Relaxed point defects in SnGe7Te8 (R3m)

Each is one defect in a periodic cell, named by the atoms that it adds and removes. Nearby atoms may have rearranged, and its site needn't be the most stable one. Unless it was free, the lattice is the bulk crystal's, which may come from another functional.

One interstitial C atom (CGe28Sn4Te32, charge +2), relaxed in r2SCAN+rVV10:
65
Lattice="-8.4153 -4.8586 7.2788 0 9.7171 7.2788 -8.4153 4.8586 -7.2788" pbc="T T T"
Te -8.419 7.188 -5.22
Ge -8.391 2.601 -3.668
Te -10.465 8.374 -1.705
Te -6.421 8.4 -1.719
Te -14.633 1.253 -1.592
Te -12.621 4.69 -1.636
Te -8.423 4.707 -1.638
Te -4.227 4.664 -1.638
Ge -4.228 0.165 -0.084
Ge -8.423 7.457 -0.058
Sn -8.4 0.094 0.028
Ge -12.56 0.255 0.048
Ge -10.498 3.822 0.003
Ge -6.324 3.796 -0.018
Te -12.662 2.346 2.031
Te -4.215 2.254 1.985
Te -10.548 5.923 2.02
Te -6.341 5.879 1.997
Te -2.181 5.868 1.989
Te -8.389 9.567 1.976
Te -12.459 9.721 2.026
Te -10.512 13.202 1.996
Te -6.309 13.194 1.987
Te -8.44 2.338 2.07
Te -4.285 9.645 2.058
Ge -12.627 -2.317 3.613
Ge -8.384 -2.287 3.625
Ge -4.164 -2.296 3.602
Ge -14.737 1.411 3.647
Ge -10.54 1.412 3.623
Ge -6.323 1.392 3.613
Ge -2.1 1.391 3.611
Ge -0.152 4.884 3.605
Ge -8.429 4.973 3.623
Ge -4.255 4.981 3.599
Ge -12.653 5.099 3.64
Ge -10.392 8.706 3.64
Ge -6.331 8.666 3.629
Ge -2.268 8.648 3.651
Ge -14.139 8.842 3.957
Te -0.02 7.175 5.382
Te -10.527 3.538 5.517
Te -6.421 3.494 5.536
Te -2.209 10.797 5.537
Te -8.438 -0.175 5.606
Te -12.642 7.21 5.65
Te -10.572 10.831 5.607
Te -6.262 10.799 5.551
Te -8.431 7.065 5.695
Te -4.213 7.117 5.654
Ge -8.483 2.534 7.093
Ge -6.319 -1.019 7.218
Ge -2.059 6.249 7.21
Ge -14.807 6.289 7.186
Sn -8.445 -4.781 7.262
Ge -10.559 -1.065 7.265
Sn -12.672 2.532 7.281
Sn -4.246 2.518 7.295
Ge -10.491 6.169 7.285
Ge -6.304 6.204 7.301
Te -8.5 4.488 9.264
Te -10.502 8.256 9.257
Te -6.305 8.298 9.281
Te -6.542 1.255 9.356
C -7.322 3.077 10.462

One interstitial C atom (CGe28Sn4Te32), loosely relaxed in r2SCAN+rVV10:
65
Lattice="-8.4153 -4.8586 7.2788 0 9.7171 7.2788 -8.4153 4.8586 -7.2788" pbc="T T T"
Te -8.406 7.198 -5.216
Ge -8.412 2.627 -3.673
Te -10.456 8.398 -1.783
Te -6.373 8.399 -1.774
Te -12.682 4.714 -1.657
Te -8.419 11.943 -1.674
Te -8.417 4.724 -1.642
Te -4.192 4.692 -1.63
Ge -4.234 0.17 -0.055
Ge -8.413 7.486 -0.142
Sn -8.421 0.149 0.028
Ge -12.592 0.193 -0.027
Ge -10.543 3.839 0.009
Ge -6.298 3.823 0.019
Ge -2.307 3.63 0.163
Ge -14.531 3.651 0.163
Te -14.786 5.932 1.873
Te -2.023 5.924 1.85
Te -6.305 5.952 1.942
Te -6.361 -1.355 2.033
Te -12.611 2.284 1.958
Te -4.217 2.283 1.954
Te -8.444 2.45 1.958
Te -10.526 5.96 1.952
Te -8.424 9.586 1.967
Te -10.542 13.2 1.982
Te -6.297 13.201 1.982
Te -12.656 9.662 2.07
Te -4.184 9.653 2.061
Ge -12.638 5.006 3.493
Ge -4.173 4.999 3.467
Ge -12.594 -2.278 3.627
Ge -4.24 -2.271 3.625
Ge -14.668 1.404 3.573
Ge -2.145 1.402 3.576
Ge -8.41 5.042 3.561
Ge -10.527 8.728 3.608
Ge -6.305 8.722 3.602
Ge -6.71 1.431 3.946
Ge -10.09 1.39 3.964
C -8.391 1.156 5.084
Te -10.569 3.734 5.507
Te -6.242 3.763 5.488
Te -6.253 10.831 5.55
Te -2.216 10.762 5.543
Te -12.615 7.149 5.616
Te -8.421 7.168 5.638
Te -4.224 7.15 5.615
Te -14.623 10.765 5.557
Te -10.593 10.845 5.553
Te -8.421 -0.806 5.779
Ge -8.388 2.447 6.637
Ge -14.707 6.26 7.24
Ge -2.116 6.264 7.244
Sn -8.413 -4.77 7.284
Sn -12.622 2.562 7.261
Sn -4.195 2.573 7.26
Ge -10.508 6.253 7.258
Ge -6.321 6.267 7.259
Te -8.42 4.659 9.268
Te -10.487 8.346 9.296
Ge -8.418 7.15 10.715
Ge -8.4 0.117 10.794
Ge -10.526 3.792 10.891
Ge -6.297 3.796 10.904

One interstitial C atom (CGe28Sn4Te32, charge -2), loosely relaxed in r2SCAN+rVV10:
65
Lattice="-8.4153 -4.8586 7.2788 0 9.7171 7.2788 -8.4153 4.8586 -7.2788" pbc="T T T"
Te -8.419 7.257 -5.177
Ge -8.408 2.654 -3.669
Te -14.706 1.266 -1.737
Te -2.132 1.268 -1.74
Te -12.66 4.689 -1.677
Te -8.419 4.722 -1.661
Te -4.181 4.697 -1.665
Te -10.47 8.391 -1.691
Te -6.368 8.395 -1.697
Te -8.416 12.021 -1.624
Sn -8.415 0.104 -0.129
Ge -12.64 0.258 -0.075
Ge -4.191 0.264 -0.073
Ge -8.412 7.471 -0.055
Ge -10.542 3.815 -0.007
Ge -6.286 3.814 0.001
Ge -14.454 3.698 0.225
Ge -2.366 3.698 0.229
Te -8.422 2.383 1.762
Te -12.614 2.263 1.945
Te -4.223 2.274 1.943
Te -10.518 5.914 1.997
Te -6.319 5.91 2.002
Te -8.417 9.573 1.964
Te -10.508 13.222 1.958
Te -6.323 13.228 1.96
Te -14.696 5.942 2.144
Te -2.133 5.95 2.144
Te -12.64 9.663 2.054
Te -4.195 9.672 2.062
Ge -4.232 -2.259 3.522
Ge -12.587 -2.248 3.535
Ge -8.414 -1.832 3.539
Ge -10.064 1.106 3.636
Ge -6.754 1.106 3.619
Ge -14.677 1.431 3.61
Ge -2.147 1.432 3.618
Ge -8.413 4.944 3.591
Ge -10.532 8.709 3.591
Ge -6.291 8.71 3.598
Ge -12.562 4.993 3.652
Ge -4.258 4.999 3.655
C -8.408 0.11 4.26
Te -10.367 3.37 5.535
Te -6.469 3.364 5.518
Te -8.419 7.047 5.513
Te -10.628 10.86 5.479
Te -6.215 10.862 5.484
Te -12.624 7.139 5.603
Te -4.207 7.143 5.604
Te -8.414 -0.035 6.361
Ge -10.482 6.15 7.169
Ge -6.342 6.154 7.163
Ge -14.708 6.269 7.238
Ge -2.113 6.268 7.238
Sn -8.412 -4.645 7.257
Sn -12.571 2.509 7.268
Sn -4.258 2.5 7.258
Ge -8.41 2.601 7.36
Te -10.592 8.33 9.042
Te -6.246 8.326 9.035
Te -8.417 4.855 9.361
Ge -10.485 3.923 10.91
Ge -6.339 3.928 10.916
Ge -8.408 0.144 10.962

One interstitial C atom (CGe28Sn4Te32, charge -1, atomic moments summing to 0.7 μB), loosely relaxed in r2SCAN+rVV10:
65
Lattice="-8.4153 -4.8586 7.2788 0 9.7171 7.2788 -8.4153 4.8586 -7.2788" pbc="T T T"
Te -8.413 7.205 -5.219
Ge -8.411 2.627 -3.675
Te -10.457 8.401 -1.774
Te -6.376 8.403 -1.776
Te -12.685 4.71 -1.654
Te -8.42 11.954 -1.668
Te -8.418 4.725 -1.647
Te -4.174 4.695 -1.641
Ge -4.238 0.17 -0.058
Ge -8.412 7.478 -0.142
Sn -8.419 0.144 0.028
Ge -12.59 0.186 -0.037
Ge -10.544 3.839 0.001
Ge -6.291 3.827 0.007
Ge -2.307 3.646 0.173
Ge -14.526 3.662 0.174
Te -8.435 2.466 1.945
Te -14.772 5.929 1.905
Te -6.306 5.949 1.948
Te -2.05 5.922 1.892
Te -12.609 2.283 1.958
Te -4.223 2.285 1.956
Te -10.525 5.957 1.954
Te -8.42 9.581 1.976
Te -10.54 13.198 1.986
Te -6.296 13.199 1.985
Te -12.642 9.669 2.069
Te -4.194 9.659 2.063
Ge -12.63 4.998 3.508
Ge -4.185 4.992 3.493
Ge -12.585 -2.272 3.622
Ge -4.241 -2.266 3.622
Ge -14.668 1.405 3.572
Ge -2.153 1.406 3.578
Ge -8.407 5.046 3.563
Ge -10.523 8.723 3.611
Ge -6.305 8.715 3.608
Ge -6.725 1.409 3.937
Ge -10.083 1.389 3.952
C -8.398 1.154 5.08
Te -10.555 3.729 5.503
Te -6.271 3.751 5.489
Te -6.249 10.839 5.547
Te -2.211 10.775 5.542
Te -10.597 10.851 5.548
Te -12.619 7.149 5.614
Te -8.421 7.153 5.627
Te -4.214 7.152 5.618
Te -14.628 10.774 5.553
Te -8.42 -0.809 5.797
Ge -8.399 2.405 6.662
Ge -14.702 6.26 7.23
Ge -2.121 6.26 7.234
Sn -8.413 -4.769 7.278
Sn -12.61 2.56 7.252
Sn -4.212 2.569 7.253
Ge -10.506 6.251 7.256
Ge -6.32 6.264 7.257
Te -8.419 4.663 9.259
Te -10.502 8.351 9.285
Te -6.337 8.365 9.293
Ge -8.413 7.161 10.704
Ge -8.405 0.124 10.807
Ge -10.522 3.797 10.879
Ge -6.299 3.798 10.887

One interstitial C atom (CGe28Sn4Te32, charge +1, atomic moments summing to 0.6 μB), loosely relaxed in r2SCAN+rVV10:
65
Lattice="-8.4153 -4.8586 7.2788 0 9.7171 7.2788 -8.4153 4.8586 -7.2788" pbc="T T T"
Te -8.417 7.234 -5.196
Ge -8.392 2.608 -3.654
Te -12.619 4.681 -1.669
Te -10.475 8.377 -1.706
Te -6.409 8.425 -1.715
Te -8.455 12.009 -1.744
Te -8.418 4.718 -1.639
Te -4.228 4.676 -1.63
Te -14.653 1.327 -1.526
Ge -4.225 0.151 -0.078
Ge -8.422 7.467 -0.074
Sn -8.402 0.08 0.034
Sn -0.037 0.076 0.011
Ge -12.576 0.271 0.041
Ge -10.506 3.822 -0.032
Ge -6.322 3.804 -0.021
Te -4.217 2.263 1.987
Te -12.666 2.377 2.037
Te -10.535 5.92 2
Te -6.334 5.891 1.989
Te -2.171 5.876 1.999
Te -8.385 9.573 1.972
Te -12.498 9.664 2.025
Te -10.512 13.206 2.036
Te -6.301 13.213 2.023
Te -8.447 2.337 2.059
Te -4.248 9.643 2.085
Ge -12.618 -2.311 3.621
Ge -8.388 -2.312 3.615
Ge -4.171 -2.305 3.631
Ge -14.743 1.417 3.635
Ge -10.546 1.399 3.597
Ge -6.321 1.38 3.599
Ge -2.113 1.382 3.607
Ge -0.154 4.898 3.634
Ge -8.416 4.976 3.609
Ge -4.248 4.989 3.596
Ge -12.653 5.114 3.608
Ge -10.415 8.698 3.624
Ge -6.309 8.676 3.644
Ge -2.22 8.638 3.656
Ge -14.224 8.851 3.973
Te -10.53 3.547 5.49
Te -6.422 3.495 5.505
Te -8.461 -0.17 5.587
Te -12.643 7.215 5.632
Te -10.571 10.828 5.596
Te -6.255 10.803 5.564
Te -2.206 10.802 5.562
Te -8.417 7.058 5.681
Te -4.208 7.111 5.674
Ge -8.479 2.51 7.042
Ge -10.561 -1.075 7.246
Ge -6.35 -1.063 7.174
Ge -10.494 6.17 7.237
Ge -14.79 6.285 7.221
Sn -12.658 2.542 7.281
Sn -4.259 2.495 7.294
Ge -6.29 6.206 7.32
Ge -2.042 6.242 7.289
Te -8.486 4.473 9.229
Te -6.553 1.242 9.326
Te -10.501 8.246 9.267
Te -6.302 8.28 9.294
C -7.272 3.055 10.338

One interstitial C atom (CGe28Sn4Te32, charge +3, atomic moments summing to 0.6 μB), loosely relaxed in r2SCAN+rVV10:
65
Lattice="-8.4153 -4.8586 7.2788 0 9.7171 7.2788 -8.4153 4.8586 -7.2788" pbc="T T T"
Te -8.431 7.186 -5.228
Ge -8.401 2.605 -3.67
Te -10.479 8.368 -1.712
Te -6.43 8.389 -1.732
Te -14.625 1.228 -1.602
Te -12.647 4.689 -1.619
Te -8.435 4.702 -1.64
Te -4.233 4.657 -1.649
Ge -4.24 0.166 -0.076
Ge -8.43 7.439 -0.068
Sn -8.406 0.1 0.033
Ge -10.506 3.819 0.004
Ge -6.331 3.8 -0.022
Sn -4.267 7.382 0.001
Ge -12.564 0.256 0.08
Te -12.675 2.338 2.025
Te -4.221 2.261 1.981
Te -10.557 5.924 2.023
Te -6.346 5.878 1.992
Te -2.185 5.869 1.987
Te -8.356 9.567 1.974
Te -12.396 9.756 2.014
Te -10.521 13.186 1.984
Te -6.32 13.181 1.966
Te -8.445 2.345 2.077
Te -4.236 9.634 2.064
Ge -12.638 -2.315 3.604
Ge -8.379 -2.284 3.644
Ge -4.174 -2.264 3.611
Ge -14.753 1.395 3.646
Ge -10.553 1.414 3.625
Ge -6.326 1.399 3.616
Ge -2.113 1.384 3.607
Ge -0.17 4.874 3.602
Ge -8.436 4.98 3.619
Ge -4.263 4.986 3.595
Ge -12.654 5.076 3.627
Ge -10.348 8.703 3.637
Ge -6.301 8.663 3.629
Ge -2.247 8.652 3.689
Ge -14.074 8.897 3.926
Te -0.018 7.162 5.371
Te -10.525 3.531 5.515
Te -6.422 3.505 5.532
Te -6.264 10.802 5.549
Te -2.219 10.803 5.546
Te -8.439 -0.163 5.618
Te -12.684 7.195 5.597
Te -10.585 10.825 5.611
Te -8.43 7.064 5.692
Te -4.216 7.115 5.653
Ge -8.479 2.539 7.092
Ge -6.338 -1.006 7.219
Ge -10.538 6.225 7.248
Ge -2.06 6.248 7.191
Ge -14.831 6.284 7.172
Sn -8.458 -4.782 7.269
Ge -10.57 -1.056 7.27
Sn -4.252 2.524 7.292
Ge -6.297 6.208 7.304
Te -8.428 4.461 9.349
Te -10.495 8.247 9.259
Te -6.307 8.3 9.291
Te -6.536 1.244 9.376
C -7.242 3.061 10.51
